Relaxed surfaces of GeTeBi30In32 (Pmm2)

Miller indices refer to the conventional cell with roughly a = 9.7 Å, b = 9.7 Å, c = 20.7 Å. A slab's termination, or an adsorbate's site, needn't be the most stable one. Unless it was free, the lattice is the bulk crystal's, which may come from another functional.

A (001) slab (30 Bi, 1 Ge, 32 In and 1 Te atoms), relaxed in r2SCAN with the first 40 atoms held:
64
Lattice="9.6951 0 0 0 9.7057 0 0 0 33.8175" pbc="T T F"
Bi 2.396 2.38 11.034
Bi 7.299 2.38 11.034
Bi 2.396 7.326 11.034
Bi 7.299 7.326 11.034
Bi 0 0 12.441
Bi 4.848 0 12.423
Bi 0 4.853 12.403
Bi 4.848 4.853 12.414
In 2.43 0 14.336
In 7.265 0 14.336
In 0 2.438 14.323
In 4.848 2.429 14.311
In 2.42 4.853 14.303
In 7.275 4.853 14.303
In 0 7.267 14.323
In 4.848 7.277 14.311
Bi 2.427 2.436 16.205
Bi 7.268 2.436 16.205
Bi 2.427 7.269 16.205
Bi 7.268 7.269 16.205
Bi 0 0 17.63
Bi 4.848 0 17.632
Bi 0 4.853 17.63
Bi 4.848 4.853 17.63
In 2.423 0 19.52
In 7.272 0 19.52
In 0 2.426 19.518
In 4.848 2.426 19.518
In 2.423 4.853 19.521
In 7.272 4.853 19.521
In 0 7.279 19.518
In 4.848 7.28 19.518
Bi 2.425 2.428 21.417
Bi 7.27 2.428 21.417
Bi 2.425 7.278 21.417
Bi 7.27 7.278 21.417
Bi 0 0 22.79
Bi 4.848 0 22.838
Bi 0 4.853 22.802
Bi 4.848 4.853 22.824
Bi 4.848 0 7.207
Ge 0 0 7.324
Bi 4.848 4.853 7.319
Te 0 4.853 7.591
In 2.345 0 8.937
In 7.35 0 8.937
In 0 2.2 9.081
In 4.848 2.359 9.118
In 4.848 7.347 9.118
In 0 7.505 9.081
In 2.513 4.853 9.243
In 7.182 4.853 9.243
In 0 2.425 24.736
In 0 7.281 24.736
In 2.415 0 24.755
In 7.28 0 24.755
In 4.848 2.428 24.768
In 2.418 4.853 24.752
In 7.277 4.853 24.752
In 4.848 7.277 24.768
Bi 2.412 2.427 26.59
Bi 7.283 2.427 26.59
Bi 2.412 7.278 26.59
Bi 7.283 7.278 26.59

A (001) slab (30 Bi, 1 Ge, 32 In and 1 Te atoms), relaxed in r2SCAN with the first 32 atoms held:
64
Lattice="9.6951 0 0 0 9.7057 0 0 0 33.8175" pbc="T T F"
Bi 4.848 0 5.957
Ge 0 0 6.074
Bi 4.848 4.853 6.069
Te 0 4.853 6.341
In 2.345 0 7.687
In 7.35 0 7.687
In 0 2.2 7.831
In 0 7.505 7.831
In 4.848 2.359 7.868
In 4.848 7.347 7.868
In 2.513 4.853 7.993
In 7.182 4.853 7.993
Bi 2.396 2.38 9.784
Bi 7.299 2.38 9.784
Bi 2.396 7.326 9.784
Bi 7.299 7.326 9.784
Bi 0 0 11.191
Bi 4.848 0 11.173
Bi 0 4.853 11.153
Bi 4.848 4.853 11.164
In 2.43 0 13.086
In 7.265 0 13.086
In 0 2.438 13.073
In 4.848 2.429 13.061
In 2.42 4.853 13.053
In 7.275 4.853 13.053
In 0 7.267 13.073
In 4.848 7.277 13.061
Bi 2.427 2.436 14.955
Bi 7.268 2.436 14.955
Bi 2.427 7.269 14.955
Bi 7.268 7.269 14.955
Bi 0 0 16.592
Bi 4.848 0 16.597
Bi 0 4.853 16.603
Bi 4.848 4.853 16.601
In 2.423 0 18.489
In 7.272 0 18.489
In 0 2.423 18.488
In 4.848 2.424 18.492
In 2.423 4.853 18.495
In 7.272 4.853 18.495
In 0 7.283 18.488
In 4.848 7.282 18.492
Bi 2.423 2.423 20.409
Bi 7.272 2.423 20.409
Bi 2.423 7.283 20.409
Bi 7.272 7.283 20.409
Bi 0 0 21.894
Bi 4.848 0 21.895
Bi 0 4.853 21.898
Bi 4.848 4.853 21.897
In 2.424 0 23.825
In 7.271 0 23.825
In 0 2.426 23.823
In 4.848 2.426 23.823
In 2.424 4.853 23.825
In 7.271 4.853 23.825
In 0 7.279 23.823
In 4.848 7.279 23.823
Bi 2.424 2.426 25.662
Bi 7.271 2.426 25.662
Bi 2.424 7.279 25.662
Bi 7.271 7.279 25.662

A (001) slab with H added as an adsorbate (30 Bi, 1 Ge, 1 H, 32 In and 1 Te atoms), relaxed in r2SCAN with the first 32 atoms held:
65
Lattice="9.6951 0 0 0 9.7057 0 0 0 33.8175" pbc="T T F"
Bi 2.412 2.427 5.977
Bi 7.283 2.427 5.977
Bi 2.412 7.278 5.977
Bi 7.283 7.278 5.977
In 2.415 0 7.813
In 7.28 0 7.813
In 0 2.425 7.832
In 4.848 2.428 7.8
In 2.418 4.853 7.815
In 7.277 4.853 7.815
In 0 7.281 7.832
In 4.848 7.277 7.8
Bi 4.848 0 9.73
Bi 4.848 4.853 9.744
Bi 0 0 9.778
Bi 0 4.853 9.766
Bi 2.425 2.428 11.151
Bi 7.27 2.428 11.151
Bi 2.425 7.278 11.151
Bi 7.27 7.278 11.151
In 2.423 0 13.047
In 7.272 0 13.047
In 0 2.426 13.05
In 4.848 2.426 13.049
In 2.423 4.853 13.047
In 7.272 4.853 13.047
In 0 7.279 13.05
In 4.848 7.28 13.049
Bi 0 0 14.938
Bi 4.848 0 14.936
Bi 0 4.853 14.938
Bi 4.848 4.853 14.938
Bi 2.404 2.449 16.529
Bi 7.291 2.449 16.529
Bi 2.404 7.263 16.505
Bi 7.292 7.263 16.505
In 0 2.418 18.44
In 4.848 2.445 18.381
In 2.412 4.862 18.436
In 7.284 4.862 18.436
In 0 7.25 18.426
In 4.848 7.269 18.362
In 2.415 9.697 18.374
In 7.28 9.697 18.374
Bi 4.848 0.002 20.267
Bi 0 4.832 20.337
Bi 4.848 4.868 20.314
Bi 0 9.681 20.295
Bi 2.542 2.369 21.791
Bi 7.154 2.369 21.791
Bi 2.571 7.414 21.965
Bi 7.124 7.414 21.965
In 0 2.104 23.44
In 0 7.051 23.434
In 2.626 4.791 23.61
In 7.069 4.791 23.61
In 4.848 2.265 23.822
In 2.373 0.049 24.014
In 7.322 0.049 24.014
In 4.848 7.327 24.04
H 0 8.292 25.072
Te 0 4.616 25.156
Ge 0 0.158 25.623
Bi 4.848 4.733 25.657
Bi 4.848 0.029 25.835

A (001) slab (30 Bi, 1 Ge, 32 In and 1 Te atoms), relaxed in r2SCAN with the first 32 atoms held:
64
Lattice="9.6951 0 0 0 9.7057 0 0 0 33.8175" pbc="T T F"
Bi 2.412 2.427 5.977
Bi 7.283 2.427 5.977
Bi 2.412 7.278 5.977
Bi 7.283 7.278 5.977
In 2.415 0 7.813
In 7.28 0 7.813
In 0 2.425 7.832
In 4.848 2.428 7.8
In 2.418 4.853 7.815
In 7.277 4.853 7.815
In 0 7.281 7.832
In 4.848 7.277 7.8
Bi 4.848 0 9.73
Bi 4.848 4.853 9.744
Bi 0 0 9.778
Bi 0 4.853 9.766
Bi 2.425 2.428 11.151
Bi 7.27 2.428 11.151
Bi 2.425 7.278 11.151
Bi 7.27 7.278 11.151
In 2.423 0 13.047
In 7.272 0 13.047
In 0 2.426 13.05
In 4.848 2.426 13.049
In 2.423 4.853 13.047
In 7.272 4.853 13.047
In 0 7.279 13.05
In 4.848 7.28 13.049
Bi 0 0 14.938
Bi 4.848 0 14.936
Bi 0 4.853 14.938
Bi 4.848 4.853 14.938
Bi 2.42 2.438 16.538
Bi 7.276 2.438 16.538
Bi 2.418 7.267 16.538
Bi 7.277 7.267 16.538
In 2.423 0 18.4
In 7.272 0 18.4
In 0 2.433 18.423
In 4.848 2.427 18.419
In 2.419 4.852 18.439
In 7.276 4.852 18.439
In 0 7.27 18.426
In 4.848 7.276 18.415
Bi 0 -0.001 20.315
Bi 0 4.851 20.339
Bi 4.848 4.853 20.342
Bi 4.848 9.703 20.31
Bi 2.436 2.388 21.809
Bi 7.259 2.388 21.809
Bi 2.429 7.318 21.809
Bi 7.266 7.318 21.809
In 2.52 4.853 23.585
In 7.175 4.853 23.585
In 0 2.205 23.698
In 4.848 2.36 23.741
In 4.848 7.342 23.733
In 0 7.49 23.714
In 2.358 9.704 23.887
In 7.338 9.704 23.887
Te 0 4.849 25.223
Ge 0 0 25.46
Bi 4.848 4.852 25.527
Bi 4.848 9.702 25.636
